Relaxed surfaces of Si2AlNC2 (Cmc21)

Miller indices refer to the conventional cell with roughly a = 9.3 Å, b = 5.4 Å, c = 5.0 Å. A slab's termination, or an adsorbate's site, needn't be the most stable one. Unless it was free, the lattice is the bulk crystal's, which may come from another functional.

A (100) slab (6 Al, 12 C, 6 N and 12 Si atoms), relaxed in r2SCAN+rVV10 with the first 12 atoms held:
36
Lattice="5.0452 0 0 0 5.3545 0 0 0 26.1721" pbc="T T F"
Al 2.558 0.894 11.56
N 4.515 0.965 11.56
N 1.992 4.39 11.56
Al 0.036 4.46 11.56
Si 0.003 1.792 13.107
Si 2.525 3.563 13.107
C 1.867 1.828 13.156
C 4.389 3.526 13.156
C 4.389 0.849 14.564
Si 2.525 0.886 14.612
Si 0.003 4.469 14.612
C 1.867 4.506 14.564
N 1.974 1.756 7.001
N 4.496 3.599 7.001
Al 0.187 1.946 7.169
Al 2.709 3.408 7.169
C 4.389 0.84 8.527
Si 2.52 0.894 8.454
C 1.866 4.515 8.527
Si 5.042 4.46 8.454
Si 0.008 1.794 10.022
C 1.876 1.82 9.97
C 4.399 3.534 9.97
Si 2.531 3.56 10.022
Al 0.042 1.791 16.145
Al 2.565 3.563 16.145
N 1.994 1.705 16.161
N 4.516 3.649 16.161
C 4.363 0.837 17.748
C 1.84 4.518 17.748
Si 2.511 0.877 17.754
Si 5.033 4.478 17.754
Si 0.064 1.938 18.985
Si 2.587 3.416 18.985
C 1.8 1.834 19.139
C 4.323 3.52 19.139

A (110) slab (6 Al, 12 C, 6 N and 12 Si atoms), relaxed in r2SCAN+rVV10:
36
Lattice="5.0452 0 0 0 5.3223 0 0 0 26.263" pbc="T T F"
C 4.353 4.327 6.935
Al 0.101 0.708 7.106
N 1.927 0.755 7.102
Si 2.657 4.533 7.227
C 1.84 3.434 8.413
Si 5.02 3.472 8.413
Si 2.513 1.712 8.487
C 4.374 1.752 8.564
C 1.869 0.895 10.046
N 4.516 4.392 9.976
Si 0.002 0.824 10.052
Al 2.557 4.363 10.059
C 4.387 1.614 11.595
Si 2.523 1.671 11.592
Al 0.033 3.463 11.579
N 1.99 3.425 11.651
Si 0.003 0.78 13.116
C 1.866 0.759 13.069
Si 2.525 4.349 13.147
C 4.389 4.37 13.194
N 4.512 1.704 14.612
Al 2.555 1.666 14.684
Si 0 3.457 14.671
C 1.864 3.514 14.668
Al 0.035 0.766 16.204
C 4.391 4.233 16.217
Si 2.524 4.304 16.211
N 1.993 0.737 16.287
C 1.851 3.377 17.699
Si 5.035 3.416 17.776
Si 2.497 1.656 17.85
C 4.363 1.695 17.85
Si 0.134 0.595 19.036
Al 2.624 4.421 19.157
N 4.449 4.374 19.161
C 1.831 0.801 19.328

A (310) slab (8 Al, 16 C, 8 N and 16 Si atoms), relaxed in r2SCAN+rVV10:
48
Lattice="5.0452 0 0 0 9.2556 0 0 0 22.8621" pbc="T T F"
C 4.355 4.588 7.01
N 4.468 7.757 7.059
C 4.335 1.505 7.153
Al 2.696 7.702 7.233
Si 2.608 1.538 7.264
Si 2.664 4.593 7.268
C 1.805 3.087 7.773
Si 4.993 3.077 7.753
Al 0.01 6.179 7.807
Si 4.998 9.212 7.844
C 1.818 0.025 7.894
N 1.957 6.098 7.881
N 4.523 3.124 9.621
C 4.392 9.167 9.65
Al 2.582 3.062 9.672
Si 2.543 6.148 9.72
C 4.396 6.138 9.74
Si 2.539 9.216 9.677
Al 0.032 1.519 10.524
Si 0.001 4.603 10.535
C 1.864 7.687 10.471
Si 5.041 7.681 10.527
N 1.991 1.452 10.557
C 1.869 4.661 10.571
Si 2.518 1.501 12.335
C 4.392 4.52 12.291
Si 2.524 4.578 12.327
Al 2.555 7.662 12.338
N 4.513 7.729 12.305
C 4.386 1.494 12.391
Si 0.02 3.033 13.142
C 1.874 3.043 13.122
C 1.87 0.014 13.212
Al 0.059 6.119 13.19
N 2 6.057 13.241
Si 0.017 9.221 13.185
N 4.479 3.083 14.982
Si 2.476 9.225 15.018
C 4.34 9.156 14.968
Al 2.532 3.003 15.055
Si 2.47 6.104 15.109
C 4.328 6.095 15.089
Al 0.174 1.48 15.629
Si 0.142 4.588 15.595
Si 0.085 7.644 15.598
C 1.812 7.676 15.709
N 1.945 1.424 15.803
C 1.833 4.593 15.852

A (010) slab (8 Al, 16 C, 8 N and 16 Si atoms), relaxed in r2SCAN+rVV10:
48
Lattice="5.0452 0 0 0 9.1998 0 0 0 22.931" pbc="T T F"
C 1.83 1.615 7.003
C 1.83 7.585 7.003
Al 0.124 4.6 7.213
N 1.927 4.6 7.186
Si 0.141 1.544 7.267
Si 0.141 7.656 7.267
Al 2.526 0 7.744
N 4.469 0 7.782
C 4.336 3.005 7.916
Si 2.47 3.078 7.855
Si 2.47 6.122 7.855
C 4.336 6.195 7.916
Al 0.063 0 9.712
N 2.004 0 9.743
C 1.873 3.004 9.658
Si 0.017 3.052 9.701
Si 0.017 6.148 9.701
C 1.873 6.196 9.658
N 4.511 4.6 10.487
Si 2.524 1.538 10.565
C 4.392 1.591 10.61
Al 2.554 4.6 10.569
C 4.392 7.608 10.61
Si 2.524 7.661 10.565
C 1.869 1.591 12.321
C 1.869 7.608 12.321
Si 0.002 1.538 12.366
Al 0.031 4.6 12.362
N 1.988 4.6 12.444
Si 0.002 7.661 12.366
Al 2.585 0 13.219
N 4.527 0 13.188
Si 2.539 3.052 13.23
Si 2.539 6.148 13.23
C 4.395 3.004 13.273
C 4.395 6.196 13.273
C 1.813 3.005 15.015
C 1.813 6.195 15.015
N 1.946 0 15.149
Si 4.993 3.078 15.077
Si 4.993 6.122 15.077
Al 0.004 0 15.187
Si 2.664 1.544 15.664
Al 2.646 4.6 15.718
N 4.45 4.6 15.745
Si 2.664 7.656 15.664
C 4.352 1.615 15.928
C 4.352 7.585 15.928
